Relaxed structures: amorphous SiO2/HfO2 with an oxide layer of 50% B and 50% Pb

Each slab has the added oxide between SiO2 below and HfO2 above. Learned potentials melted, quenched and relaxed it. DFT then relaxed only its middle, for up to 12 steps.

A slab (B4Hf24O106Pb4Si24), relaxed in r2SCAN:
162
Lattice="10.5 0 0 0 10.5 0 0 0 29" pbc="T T F"
O 5.556 5.339 5.25
O 2.915 6.08 5.277
O 3.831 10.454 5.289
O 4.749 7.971 5.371
O 6.627 9.704 5.393
O 1.243 9.675 5.524
O 7.293 3.114 5.802
Si 4.431 6.442 5.755
O 9.223 9.119 5.792
Si 5.069 9.499 5.829
O 1.045 4.351 5.911
O 0.517 7.113 5.909
Si 2.395 0.167 6.088
O 1.891 1.73 6.142
O 9.864 2.401 6.213
Si 6.113 4.17 6.248
Si 1.555 5.878 6.166
Si 0.204 8.68 6.301
Si 7.862 9.688 6.47
Si 0.844 2.901 6.647
O 4.822 3.277 6.721
Si 8.362 2.306 6.779
O 8.015 0.734 6.959
O 4.457 6.346 7.37
O 5.171 9.845 7.428
O 6.718 4.893 7.587
O 2.683 10.059 7.574
O 1.917 5.953 7.748
O 7.599 8.615 7.685
O 0.293 8.938 7.908
Si 4.509 2.993 8.3
O 8.348 3.036 8.25
O 0.941 3.118 8.26
Si 3.371 5.82 8.432
Si 4.021 10.445 8.41
O 3.85 1.557 8.499
Si 7.117 3.914 8.831
O 3.652 4.265 8.85
O 5.891 2.916 9.158
Si 7.651 8.639 9.292
Si 0.176 8.758 9.533
O 3.385 6.79 9.751
O 7.239 7.153 9.76
O 9.117 8.941 9.846
Si 0.885 3.026 9.866
O 6.726 9.842 9.864
O 4.077 9.914 9.897
O 0.651 7.303 10.132
O 7.539 4.648 10.186
O 0.925 4.576 10.3
O 0.906 10.005 10.299
O 2.015 2.017 10.539
O 10.184 2.021 10.495
Si 6.874 5.993 10.811
Si 5.405 9.771 10.834
O 5.292 5.673 10.926
Si 0.852 0.943 11.056
Si 0.552 5.955 11.062
Si 4.322 6.969 11.071
O 5.323 8.218 11.221
O 9.545 5.74 11.594
Pb 7.243 1.683 11.899
O 5.529 0.368 11.958
O 7.257 6.345 12.344
O 8.544 0.082 12.374
O 1.388 5.964 12.435
O 3.584 7.143 12.47
O 0.915 0.737 12.654
O 9.37 8.053 12.657
Si 8.802 6.556 12.772
Si 8.835 9.411 13.394
Si 2.508 6.523 13.476
B 0.829 0.15 13.881
O 8.959 5.886 14.222
O 10.176 9.899 14.278
O 3.12 5.359 14.395
O 7.668 8.907 14.355
O 1.773 7.583 14.456
O 1.756 0.104 14.849
Pb 5.194 5.353 15.342
B 8.436 5.704 15.503
O 5.968 0.091 15.692
Pb 0.859 5.356 15.667
O 4.883 7.504 15.719
Hf 0.986 8.861 15.823
Hf 6.546 8.636 15.954
O 8.837 4.534 16.086
O 7.656 6.641 16.137
O 10.233 7.397 16.287
B 6.623 1.035 16.44
O 7.984 1.126 16.448
Pb 3.698 0.629 16.869
O 2.438 8.707 17.188
O 5.819 1.792 17.305
O 7.899 8.981 17.517
O 2.695 2.869 17.59
O 0.053 9.672 17.567
O 0.002 2.112 17.718
O 2.673 5.366 17.665
O 5.236 5.819 17.664
O 5.216 9.012 17.724
O 0.034 5.543 17.878
Hf 3.976 7.409 17.874
Hf 9.315 3.819 17.98
Hf 8.981 7.146 18.019
Hf 9.072 0.554 18.055
B 2.783 4.069 18.193
O 8.071 5.313 18.538
O 8.087 2.536 18.764
O 2.395 0.424 19.025
Hf 1.292 9.273 19.174
Hf 6.264 2.001 19.325
Hf 1.329 2.131 19.275
Hf 6.301 5.71 19.332
Hf 6.459 9.16 19.321
O 7.641 0.261 19.421
Hf 1.309 5.802 19.382
O 2.427 7.484 19.351
O 7.546 7.46 19.49
O 2.488 4.025 19.564
O 10.348 7.476 19.612
O 5.469 3.853 19.742
O 5.021 7.381 19.738
O 5.145 0.371 19.805
O 10.431 0.441 19.783
O 10.429 3.862 19.769
O 1.058 2.151 21.423
O 6.308 2.151 21.421
O 1.06 5.651 21.425
O 6.31 5.653 21.423
O 1.063 9.146 21.428
O 6.31 9.149 21.424
O 9.031 2.15 21.616
O 3.782 2.159 21.617
O 3.78 5.662 21.619
O 9.032 5.654 21.619
O 3.782 9.156 21.619
O 9.034 9.151 21.619
Hf 4.897 0.407 21.905
Hf 10.148 0.402 21.906
Hf 4.897 3.91 21.905
Hf 10.147 3.902 21.906
Hf 4.899 7.408 21.907
Hf 10.151 7.403 21.911
Hf 2.312 2.157 23.007
Hf 7.559 2.15 23.006
Hf 2.311 5.658 23.011
Hf 7.562 5.652 23.008
Hf 2.314 9.155 23.012
Hf 7.563 9.151 23.008
O 1.016 0.407 23.381
O 3.458 0.409 23.43
O 6.264 0.405 23.38
O 8.707 0.401 23.43
O 1.016 3.908 23.381
O 3.458 3.909 23.431
O 6.266 3.906 23.38
O 8.707 3.899 23.429
O 1.02 7.402 23.387
O 3.463 7.41 23.438
O 6.27 7.403 23.381
O 8.712 7.403 23.436

A slab (B4Hf24O106Pb4Si24), relaxed in r2SCAN:
162
Lattice="10.5 0 0 0 10.5 0 0 0 29" pbc="T T F"
O 7.792 6.409 5.259
O 9.318 0.576 5.372
O 4.4 3.028 5.449
O 6.5 4.325 5.412
O 5.131 6.697 5.367
O 0.735 9.336 5.396
O 9.634 3.344 5.543
O 1.735 3.892 5.634
O 7.236 1.981 5.697
O 10.344 5.91 5.75
O 2.828 7.731 5.656
Si 6.416 5.857 5.833
Si 8.843 1.992 6.032
Si 5.953 2.95 6.013
O 9.013 8.357 6.012
Si 9.833 9.723 6.109
Si 0.259 4.372 6.153
Si 9.035 6.769 6.214
Si 2.049 9.017 6.254
Si 3.193 3.701 6.362
O 2.794 10.474 6.361
Si 3.943 6.858 6.469
O 3.531 5.275 6.843
O 3.059 2.506 7.484
O 6.294 5.914 7.463
O 9.304 1.963 7.601
O 5.747 2.725 7.603
Si 2.815 0.906 7.714
O 4.352 7.884 7.705
O 1.593 8.544 7.736
O 9.842 10.011 7.709
O 0.318 4.396 7.78
O 8.743 6.346 7.787
Si 10.226 0.905 8.435
O 1.346 0.961 8.405
O 3.918 0.04 8.599
Si 7.461 5.685 8.565
O 7.516 4.09 8.882
O 1.508 6.379 8.963
Si 4.037 8.91 8.957
Si 6.468 2.853 9.074
Si 0.773 4.979 9.212
Si 1.349 7.946 9.205
O 7.041 1.429 9.659
O 7.055 6.597 9.812
O 2.726 8.499 9.87
O 9.999 0.928 10.026
O 1.868 4.037 9.961
O 10.484 8.325 9.966
O 5.22 8.813 10.016
O 5.389 3.455 10.13
O 10.063 5.359 10.242
O 8.182 9.56 10.506
O 9.393 3.243 10.834
Si 7.365 0.42 10.932
Si 9.387 8.648 11.15
B 9.634 4.512 11.252
Si 9.713 1.764 11.409
Si 2.603 4.167 11.437
Si 7.095 6.687 11.419
O 3.989 5.06 11.543
Pb 2.325 0.508 11.594
Si 5.398 4.179 11.61
Si 5.257 9.036 11.635
O 8.589 7.291 11.738
O 6.051 10.457 11.746
O 3.092 2.682 11.943
O 6.656 5.192 11.893
O 8.304 1.209 11.999
O 6.093 7.732 12.145
O 0.426 1.689 12.448
O 1.549 4.884 12.425
O 3.874 9.13 12.425
O 10.143 9.203 12.435
O 9.483 4.873 12.572
O 5.344 3.094 12.795
B 4.016 2.678 13.19
Si 0.335 5.096 13.511
O 3.802 1.34 13.578
O 3.245 3.553 14.021
O 0.482 6.618 14.006
Pb 9.377 8.016 14.246
Pb 3.4 8.031 14.333
O 0.217 3.944 14.668
Pb 10.43 1.666 14.803
B 3.57 4.545 14.909
O 4.851 4.753 15.332
O 2.001 9.744 15.27
Hf 3.427 0.848 15.482
O 2.55 5.301 15.495
O 4.733 9.715 15.635
O 1.884 2.147 15.966
O 4.601 1.975 16.669
Hf 1.386 4.15 16.659
O 10.118 5.355 17
O 10.476 7.943 16.953
O 7.043 2.87 17.132
O 10.095 2.851 17.143
Hf 5.289 4.045 17.092
O 7.005 5.46 17.053
O 3.333 7.88 17.189
Hf 1.522 9.142 17.183
O 3.268 3.817 17.64
Hf 8.568 4.248 17.603
O 6.915 8.644 17.559
Hf 4.819 9.337 17.569
O 0.329 0.068 17.74
O 3.064 0.055 17.677
B 7.937 9.228 18.314
O 8.159 0.071 18.402
Hf 3.49 1.923 18.502
O 1.565 5.546 18.467
O 5.034 5.591 18.535
Hf 10.378 6.737 18.525
Hf 6.78 6.73 18.634
Hf 6.799 1.605 18.696
Hf 10.31 1.613 18.683
Hf 3.268 6.571 18.726
O 5.287 0.351 18.776
O 8.568 5.669 19.046
O 1.567 2.467 19.12
O 1.574 8.067 19.124
O 8.586 8.261 19.087
O 8.564 2.786 19.197
O 5.207 2.917 19.155
O 5.041 7.996 19.179
O 3.335 1.641 20.803
O 6.836 1.642 20.805
O 10.338 1.64 20.803
O 3.339 6.893 20.795
O 6.84 6.893 20.797
O 10.338 6.892 20.795
O 3.335 4.167 20.991
O 6.837 4.169 20.993
O 10.338 4.167 20.993
O 3.343 9.42 20.992
O 6.841 9.421 20.989
O 10.338 9.419 20.993
Hf 1.586 3.05 21.285
Hf 5.085 3.053 21.283
Hf 8.586 3.052 21.284
Hf 1.59 8.304 21.276
Hf 5.091 8.304 21.276
Hf 8.588 8.304 21.279
Hf 3.34 0.388 22.386
Hf 6.84 0.388 22.387
Hf 10.338 0.387 22.387
Hf 3.337 5.64 22.379
Hf 6.838 5.641 22.381
Hf 10.339 5.64 22.381
O 1.587 6.933 22.748
O 1.586 1.68 22.761
O 5.083 1.685 22.759
O 8.59 1.683 22.759
O 1.588 4.49 22.81
O 5.086 4.495 22.805
O 8.587 4.492 22.808
O 5.088 6.936 22.75
O 8.591 6.933 22.753
O 1.591 9.738 22.806
O 5.093 9.741 22.808
O 8.586 9.739 22.811

A slab (B4Hf24O106Pb4Si24), relaxed in r2SCAN:
162
Lattice="10.5 0 0 0 10.5 0 0 0 29" pbc="T T F"
O 3.676 7.601 5.227
O 5.307 5.463 5.442
O 3.082 10.198 5.361
O 2.122 2.226 5.524
O 2.661 4.949 5.518
O 0.123 4.007 5.719
O 5.762 9.239 5.734
Si 3.829 6.07 5.824
Si 4.127 9.036 5.906
O 0.396 0.261 5.952
O 7.866 4.524 5.976
O 7.292 7.121 5.968
O 8.358 9.813 6.031
Si 1.979 0.696 6.1
O 8.884 2.026 6.077
Si 1.704 3.715 6.08
Si 6.698 5.622 6.323
Si 9.169 3.607 6.401
Si 7.172 8.71 6.4
Si 9.377 0.523 6.529
O 3.804 6.419 7.407
O 4.008 9.13 7.523
O 2.336 0.606 7.694
O 1.901 3.538 7.683
O 6.119 5.39 7.875
O 9.402 3.874 7.986
O 7.287 8.563 8.034
O 9.405 0.626 8.156
O 8.967 6.445 8.27
Si 3.455 10.267 8.518
Si 4.685 5.792 8.598
Si 9.754 5.168 8.891
O 0.86 5.498 8.944
Si 8.414 7.812 8.944
O 4.608 0.813 9.041
Si 2.024 4.343 9.062
O 3.606 4.705 9.223
O 9.614 8.827 9.295
Si 9.513 10.425 9.612
O 2.775 9.538 9.758
O 4.934 6.712 9.903
O 5.791 2.975 10.313
O 1.592 3.453 10.346
O 0.315 0.384 10.438
Si 4.92 1.593 10.416
O 9.3 5.02 10.428
O 7.787 7.249 10.353
O 8.215 0.206 10.54
O 3.505 1.84 11.135
O 2.48 7.256 11.095
Si 2.846 8.888 11.204
O 5.77 0.592 11.341
Si 8.3 6.011 11.291
Si 4.143 6.926 11.312
Si 2.296 2.755 11.645
O 7.093 4.984 11.632
Si 6.52 3.479 11.719
O 4.361 8.52 11.73
Si 7.323 0.725 11.785
Si 0.663 0.299 12.04
O 7.625 2.312 12.057
O 1.974 9.769 12.207
O 1.232 1.798 12.412
O 4.291 5.824 12.412
O 9.153 6.575 12.53
O 2.759 3.971 12.599
Pb 0.879 5.696 12.712
O 5.385 3.466 12.845
O 10.034 10.206 12.944
O 7.339 10.274 13.11
Si 4.247 4.468 13.465
B 6.295 9.662 13.821
O 6.361 8.303 13.867
Pb 8.967 8.429 14.071
O 5.41 10.418 14.52
O 5.061 5.423 14.66
O 3.705 3.518 14.761
O 1.145 5.415 14.964
Pb 2.453 9.365 15.04
O 7.897 6.109 15.261
Hf 6.041 7.094 15.509
O 7.146 3.866 15.637
O 3.32 0.812 15.798
Si 4.91 0.602 15.922
Pb 1.776 3.093 15.895
B 7.965 4.957 15.919
O 0.207 9.972 15.986
O 9.005 1.303 16.159
O 5.687 1.988 16.216
B 0.98 6.073 16.156
O 0.909 7.445 16.237
O 4.27 7.902 16.17
Hf 5.04 3.994 16.253
O 7.347 8.445 16.396
B 9.674 0.183 16.469
O 8.754 4.621 17.028
O 5.797 5.738 17.137
Hf 7.743 2.596 17.18
O 5.245 10.085 17.18
O 3.298 4.183 17.292
O 0.891 5.31 17.324
O 2.347 9.597 17.703
O 9.265 10.022 17.689
Hf 0.436 8.661 17.845
Hf 4.041 8.472 18.065
Hf 7.068 9.363 18.086
O 6.983 0.97 18.312
O 6.134 3.432 18.376
O 0.837 1.564 18.585
O 2.71 7.103 18.623
O 9.822 7.195 18.553
O 8.923 2.659 18.816
Hf 9.658 5.275 18.798
O 5.886 7.775 18.787
Hf 2.505 5.191 18.861
O 3.749 2.032 19.009
Hf 6.045 5.662 19.131
Hf 2.417 0.573 19.191
Hf 9.562 0.864 19.317
Hf 5.578 1.773 19.47
O 0.796 4.571 19.726
O 4.324 4.841 19.739
O 7.829 5.067 19.681
O 0.68 9.774 19.687
O 4.307 10.002 19.656
O 8.043 9.802 19.806
O 2.538 0.678 21.349
O 6.038 0.68 21.344
O 9.529 0.68 21.346
O 2.54 5.929 21.354
O 6.042 5.932 21.356
O 9.531 5.93 21.358
O 2.542 3.401 21.543
O 6.039 3.403 21.548
O 9.537 3.404 21.546
O 6.044 8.65 21.548
O 9.54 8.65 21.545
O 2.541 8.65 21.545
Hf 0.79 4.517 21.834
Hf 4.291 4.517 21.836
Hf 7.788 4.52 21.839
Hf 0.789 9.765 21.831
Hf 4.293 9.764 21.829
Hf 7.79 9.766 21.829
Hf 2.54 1.928 22.933
Hf 6.038 1.926 22.932
Hf 9.536 1.929 22.931
Hf 2.541 7.18 22.937
Hf 6.042 7.179 22.942
Hf 9.539 7.18 22.941
O 0.782 0.633 23.302
O 4.292 0.63 23.302
O 7.785 0.633 23.303
O 0.791 5.883 23.309
O 4.29 5.882 23.311
O 7.787 5.883 23.32
O 0.791 3.073 23.355
O 4.287 3.072 23.362
O 7.788 3.075 23.362
O 0.791 8.326 23.36
O 4.291 8.325 23.36
O 7.793 8.328 23.364

A slab (B4Hf24O106Pb4Si24), relaxed in r2SCAN:
162
Lattice="10.5 0 0 0 10.5 0 0 0 29" pbc="T T F"
O 2.317 4.683 5.098
O 4.77 3.497 5.292
O 10.159 4.002 5.261
O 4.715 6.122 5.369
O 7.372 3.883 5.65
Si 3.841 4.795 5.691
O 1.594 2.268 5.872
Si 1.159 3.825 5.887
O 6.919 7.622 5.902
O 6.469 1.469 6.124
O 2.811 0.039 6.244
Si 6.066 3.047 6.175
Si 8.874 3.632 6.212
O 8.157 9.908 6.245
Si 5.41 7.195 6.379
O 4.389 8.449 6.447
O 8.982 2.022 6.505
O 9.612 7.793 6.659
Si 7.846 0.887 6.801
Si 8.081 8.376 6.786
Si 2.26 1.358 7.021
Si 3.17 9.232 7.138
O 3.602 4.779 7.29
O 1.856 8.238 7.304
O 1.033 4.197 7.473
O 8.996 4.578 7.535
O 5.712 3.369 7.747
O 3.384 2.216 7.833
Si 0.318 7.854 7.78
O 5.585 6.609 7.894
O 1.217 0.791 8.123
Si 4.162 3.597 8.232
O 7.567 8.204 8.346
O 7.768 0.681 8.387
Si 10.361 4.846 8.387
O 3.718 9.927 8.514
O 0.245 6.421 8.553
O 10.392 9.069 8.756
Si 6.715 6.938 9.003
Si 0.535 10.464 9.31
O 7.478 5.555 9.4
Si 8.323 1.337 9.761
O 7.918 2.901 9.839
O 3.88 3.896 9.761
O 9.891 0.95 9.918
O 10.357 4.43 9.95
Si 3.378 10.107 10.114
O 1.747 10.101 10.337
O 6.036 7.352 10.407
Si 7.401 4.317 10.474
O 4.112 0.878 10.713
O 7.553 0.613 11.006
O 9.773 6.873 11.003
O 3.907 8.787 10.969
O 8.601 8.957 11.071
O 5.968 4.205 11.157
Si 4.322 4.292 11.274
Si 9.893 5.262 11.28
B 7.557 9.783 11.335
Si 5.305 8.215 11.532
O 3.707 5.715 11.642
O 8.442 4.686 11.67
B 9.122 7.853 11.723
O 6.388 9.373 11.927
O 3.993 3.238 12.457
O 0.438 5.006 12.487
Pb 5.091 1.322 12.566
Pb 2.283 6.841 12.825
O 5.018 7.567 12.996
O 9.03 7.765 13.054
Si 0.553 4.571 14.107
O 0.442 2.953 14.263
O 2.007 5.183 14.44
O 7.184 5.504 14.536
Si 5.128 8.031 14.557
O 4.354 9.444 14.713
Pb 4.353 4.375 14.759
Hf 8.508 7.055 14.813
O 9.79 5.285 14.879
O 8.407 2.542 14.976
O 6.649 8.094 15.155
Si 9.962 2.163 15.326
O 1.998 9.413 15.286
B 3.193 10.004 15.306
O 4.495 6.86 15.473
O 10.2 0.602 15.586
O 3.376 0.804 15.755
Hf 8.019 4.33 15.91
O 5.17 2.326 16.103
O 9.553 8.299 16.057
Pb 7.89 10.396 16.222
B 4.252 1.445 16.596
O 10.115 2.962 16.741
O 5.93 4.666 16.677
O 8.15 6.273 16.774
Hf 5.959 6.657 16.94
Hf 0.839 9.817 16.976
O 2.682 9.63 17.813
O 7.122 1.168 17.91
O 7.797 3.855 17.878
O 1.191 1.167 18.007
O 4.244 1.379 17.979
Hf 9.23 7.676 18.023
O 7.058 8.118 17.991
Hf 5.945 2.924 18.067
O 0.76 8.041 18.071
Si 0.436 2.639 18.156
O 1.447 3.898 18.153
O 9.306 9.958 18.193
O 4.601 7.117 18.373
O 4.578 3.996 18.961
O 9.563 6.017 19.081
Hf 2.62 8.066 19.209
O 9.749 2.522 19.291
Hf 2.917 0.589 19.406
Hf 8.283 0.872 19.489
Hf 2.787 4.31 19.569
Hf 8.35 4.629 19.632
Hf 5.908 8.156 19.66
O 4.31 9.369 19.735
O 7.082 2.629 20.006
O 6.932 6.087 20.004
O 2.157 6.191 19.956
O 2.201 2.448 20.101
O 1.702 9.634 20.113
O 7.114 9.738 20.082
O 3.145 0.869 21.687
O 8.396 0.862 21.695
O 3.143 4.37 21.691
O 8.393 4.367 21.695
O 3.138 7.878 21.689
O 8.39 7.866 21.693
O 0.619 0.869 21.882
O 5.87 0.868 21.888
O 0.617 4.37 21.883
O 5.87 4.369 21.889
O 0.614 7.871 21.883
O 5.865 7.869 21.886
Hf 1.735 2.62 22.172
Hf 6.985 2.618 22.181
Hf 1.731 6.122 22.174
Hf 6.982 6.12 22.179
Hf 1.734 9.62 22.171
Hf 6.983 9.618 22.178
Hf 4.398 0.867 23.273
Hf 9.653 0.866 23.274
Hf 4.398 4.368 23.275
Hf 9.65 4.367 23.276
Hf 4.395 7.87 23.274
Hf 9.648 7.868 23.275
O 3.106 2.621 23.644
O 3.103 6.124 23.645
O 8.356 6.12 23.649
O 3.105 9.625 23.645
O 0.299 2.617 23.696
O 5.546 2.618 23.701
O 8.359 2.62 23.65
O 0.296 6.119 23.698
O 5.543 6.119 23.701
O 0.298 9.619 23.698
O 5.546 9.616 23.701
O 8.356 9.617 23.651

A slab (B4Hf24O106Pb4Si24), relaxed in r2SCAN:
162
Lattice="10.5 0 0 0 10.5 0 0 0 29" pbc="T T F"
O 1.498 8.148 5.131
O 9.318 9.075 5.232
O 4.139 8.991 5.26
O 6.758 9.815 5.5
O 3.448 6.298 5.55
Si 2.994 7.885 5.734
Si 0.307 8.926 5.922
O 0.81 10.486 6.025
Si 5.265 9.789 6.186
Si 8.231 9.89 6.159
O 5.073 0.924 6.361
O 8.931 0.849 6.55
O 4.364 3.748 6.591
O 0.397 2.699 6.803
Si 3.603 5.219 6.811
Si 0.012 1.104 6.913
Si 4.455 2.186 7.198
O 2.082 4.79 7.242
O 2.825 8.132 7.341
O 10.45 8.149 7.34
O 2.952 1.601 7.396
O 5.263 8.869 7.564
O 8.076 9.159 7.592
Si 1.056 3.74 7.911
O 4.382 6.175 7.919
O 8.307 6.559 8.011
Si 4.171 7.804 8.2
Si 9.045 8.014 8.169
O 0.596 0.721 8.411
O 5.297 2.321 8.597
Si 2.056 1.378 8.729
O 6.665 4.502 8.712
O 10.365 4.466 8.718
O 1.791 2.929 9.122
Si 7.468 5.805 9.173
O 8.237 2.696 9.313
Si 6.586 3.037 9.377
O 3.841 8.051 9.74
O 2.901 0.606 9.849
Si 9.314 3.861 9.802
O 9.152 8.232 9.775
O 6.412 6.757 9.952
O 8.508 5.198 10.272
O 6.32 3.093 10.966
O 10.226 3.405 11.041
Si 3.523 8.018 11.32
Si 8.844 8.557 11.334
Si 3.521 0.464 11.366
O 5.087 0.607 11.567
Si 6.318 6.79 11.579
O 2.257 7.058 11.677
O 8.43 10.059 11.712
O 3.054 9.464 11.846
O 4.958 7.588 11.994
O 7.671 7.594 12.008
O 4.097 3.751 12.129
O 10.306 8.324 12.07
O 2.66 1.494 12.292
Si 5.7 3.794 12.284
O 6.25 5.342 12.292
Si 0.11 4.181 12.404
O 0.082 5.802 12.444
Si 0.889 7.201 12.564
O 1.609 3.827 12.841
Si 2.963 2.929 12.979
Pb 10.18 0.326 13.086
Pb 6.361 10.11 13.161
O 9.5 3.543 13.395
O 6.16 3.12 13.687
O 1.291 7.692 14.054
O 3.348 2.884 14.517
O 8.742 10.379 14.625
O 3.769 8.351 14.727
B 5.971 2.485 14.946
Si 9.711 3.367 15.001
O 6.29 1.161 15.079
O 4.603 6.104 15.133
O 0.417 2.304 15.153
Si 2.203 8.485 15.173
B 4.657 7.447 15.323
Pb 2.58 4.813 15.436
O 9.922 4.927 15.441
O 1.729 10.027 15.397
Pb 6.788 5.289 15.597
O 8.424 2.747 15.694
O 5.686 3.266 16.039
O 5.659 7.963 16.121
Hf 8.114 0.815 16.234
O 2.095 7.645 16.548
Hf 1.238 1.121 16.563
B 9.985 5.691 16.599
O 9.253 6.832 16.714
O 2.06 2.994 17.004
O 9.949 0.686 17.259
B 3.213 3.053 17.649
O 0.287 5.208 17.581
O 7.486 9.653 17.718
O 3.851 4.288 17.85
O 7.208 1.699 17.888
O 7.098 4.62 17.855
O 3.986 1.979 18.003
O 3.856 9.61 17.958
Hf 5.624 8.479 18.062
Hf 5.821 3.044 18.216
Hf 8.956 8.12 18.268
O 0.35 8.884 18.33
Hf 2.302 8.207 18.454
O 1.772 0.931 18.577
O 4.234 7.102 18.679
O 7.05 7.266 18.794
Hf 0.135 0.16 19.494
Hf 3.849 0.43 19.482
Hf 0.339 5.153 19.546
O 1.901 6.568 19.517
O 9.36 6.612 19.513
Hf 7.395 0.483 19.564
Hf 3.659 5.397 19.575
Hf 7.569 5.475 19.569
O 9.136 1.381 19.798
O 5.615 1.617 19.809
O 5.583 4.447 19.946
O 5.58 9.561 19.899
O 2.095 4.097 20.02
O 9.091 4.178 20.037
O 8.925 9.373 19.987
O 2.232 9.513 20.078
O 0.337 0.142 21.669
O 3.822 0.135 21.664
O 7.342 0.137 21.669
O 0.339 5.392 21.664
O 3.839 5.388 21.667
O 7.32 5.391 21.669
O 0.333 2.869 21.867
O 3.831 2.858 21.85
O 7.327 2.864 21.857
O 0.337 8.115 21.856
O 3.835 8.111 21.858
O 7.339 8.115 21.866
Hf 2.085 3.982 22.148
Hf 9.08 3.979 22.149
Hf 2.086 9.232 22.15
Hf 5.585 9.226 22.148
Hf 5.577 3.984 22.152
Hf 9.089 9.233 22.155
Hf 3.829 1.395 23.245
Hf 7.33 1.398 23.247
Hf 0.337 6.648 23.247
Hf 0.333 1.396 23.253
Hf 3.834 6.644 23.251
Hf 7.334 6.644 23.253
O 2.081 0.104 23.625
O 5.58 0.104 23.611
O 9.087 0.105 23.627
O 2.087 5.354 23.619
O 5.58 5.352 23.63
O 9.082 5.354 23.615
O 2.087 2.546 23.676
O 5.577 2.544 23.676
O 9.075 2.545 23.675
O 2.084 7.796 23.677
O 5.584 7.794 23.678
O 9.089 7.794 23.679

A slab (B4Hf24O106Pb4Si24), relaxed in r2SCAN:
162
Lattice="10.5 0 0 0 10.5 0 0 0 29" pbc="T T F"
O 9.98 6.447 5.096
O 8.835 9.25 5.117
O 1.002 4.284 5.442
O 8.344 1.584 5.523
Si 9.176 7.733 5.734
O 8.813 4.104 5.837
O 4.013 0.08 5.897
O 3.7 4.014 5.859
Si 10.143 5.045 5.936
O 7.734 7.048 5.926
O 5.351 8.254 5.89
Si 8.335 0.041 6.045
O 2.123 1.965 5.963
O 6.27 3.27 6.108
Si 2.203 3.553 6.268
O 1.362 9.98 6.321
Si 7.845 2.907 6.359
O 6.756 10.362 6.385
Si 2.582 0.539 6.55
O 5.545 5.747 6.478
Si 5.262 9.753 6.514
Si 6.294 7.138 6.607
Si 5.084 4.227 6.676
O 10.095 8.07 7.031
O 9.394 0.018 7.301
Si 0.196 9.522 7.386
O 10.331 5.324 7.539
O 1.98 3.914 7.856
O 7.871 2.614 7.974
O 2.798 0.661 8.149
O 4.989 9.603 8.101
O 4.756 4.007 8.245
O 6.611 7.559 8.155
Si 0.583 4.335 8.585
O 10.26 2.956 8.758
O 0.914 9.46 8.835
Si 5.72 8.546 9.052
Si 2.007 0.011 9.441
Si 8.627 2.721 9.364
O 4.441 7.681 9.549
Si 5.804 4.152 9.692
O 8.281 1.173 9.836
O 7.464 3.887 9.85
O 0.741 5.079 9.995
O 6.771 9.288 10.062
O 1.192 1.2 10.177
O 5.642 5.66 10.363
O 2.897 9.726 10.56
Si 7.542 0.071 10.724
Si 4.325 6.556 10.711
O 3.105 5.506 10.819
O 5.168 3.227 10.868
O 9.587 2.778 11.325
Si 1.699 4.855 11.277
Si 0.638 2.03 11.427
O 6.442 0.808 11.626
O 1.685 3.253 11.658
O 8.715 10.038 11.735
O 4.155 7.617 11.963
Si 3.437 9.118 11.979
B 5.318 0.767 12.383
Si 5.557 3.38 12.47
O 1.112 5.633 12.543
O 4.566 10.145 12.505
O 0.412 0.918 12.604
O 7.205 3.543 12.605
Si 8.72 3.057 12.795
Si 9.469 0.247 13.046
O 2.191 8.972 13.014
O 5.013 1.916 13.052
Pb 8.091 7.794 13.139
O 4.831 4.512 13.3
O 8.654 1.591 13.508
O 9.643 4.137 13.562
Si 0.164 5.407 13.853
O 9.811 6.753 14.06
O 9.41 9.511 14.056
B 2.294 8.85 14.395
Pb 3.971 6.056 14.755
O 3.508 9.139 14.94
O 1.108 5.221 15.128
O 5.722 8.417 15.106
O 1.288 8.475 15.195
O 7.891 7.629 15.477
B 4.737 9.298 15.507
B 6.546 7.416 15.634
Pb 4.259 2.497 15.744
Hf 9.909 8.193 15.838
O 5.957 6.22 15.914
O 2.007 2.566 15.972
O 4.949 10.322 16.339
O 3.791 4.651 16.641
Hf 1.712 4.261 16.808
O 9.821 9.852 16.822
Pb 1.64 0.343 17.1
O 10.128 7.16 17.588
O 10.349 4.343 17.688
O 3.922 7.094 17.756
O 3.873 1.629 17.88
O 7.122 1.653 17.939
O 7.169 4.413 17.885
O 10.461 1.588 17.991
Hf 5.406 5.71 18.016
O 7.156 6.904 18.042
O 7.146 9.635 18.029
Hf 5.511 0.357 18.238
Hf 8.794 0.369 18.289
Hf 8.802 5.516 18.323
O 2.035 3.899 18.823
O 1.813 9.153 18.903
O 5.11 4.082 19.261
Hf 0.149 2.943 19.416
Hf 7.067 3.038 19.438
Hf 0.194 8.044 19.443
Hf 3.461 7.992 19.419
O 5.072 9.32 19.427
Hf 3.544 2.756 19.516
Hf 7.087 8.222 19.483
O 9.097 9.338 19.568
O 8.871 4.103 19.761
O 8.793 1.608 19.945
O 5.388 6.788 19.904
O 8.896 6.804 19.942
O 5.422 1.587 19.958
O 1.82 1.684 20.002
O 1.8 6.828 19.978
O 0.096 2.752 21.587
O 3.595 2.75 21.591
O 7.099 2.755 21.593
O 0.101 8.001 21.6
O 3.61 8.004 21.598
O 7.105 8.006 21.603
O 0.101 0.227 21.782
O 3.601 0.228 21.788
O 7.101 0.232 21.794
O 0.101 5.48 21.786
O 3.601 5.481 21.785
O 7.101 5.482 21.793
Hf 1.85 1.346 22.072
Hf 5.35 1.346 22.079
Hf 8.852 1.347 22.075
Hf 1.852 6.597 22.08
Hf 5.352 6.598 22.085
Hf 8.852 6.6 22.085
Hf 0.099 4.01 23.17
Hf 3.597 4.011 23.172
Hf 7.099 4.011 23.177
Hf 0.103 9.264 23.178
Hf 3.602 9.262 23.18
Hf 7.102 9.264 23.184
O 1.848 2.721 23.541
O 5.348 2.721 23.546
O 8.85 2.722 23.544
O 1.854 7.972 23.549
O 1.85 5.16 23.601
O 5.347 5.16 23.608
O 8.852 5.162 23.605
O 5.353 7.974 23.554
O 8.853 7.973 23.557
O 1.849 10.414 23.603
O 5.349 10.414 23.608
O 8.856 10.415 23.605
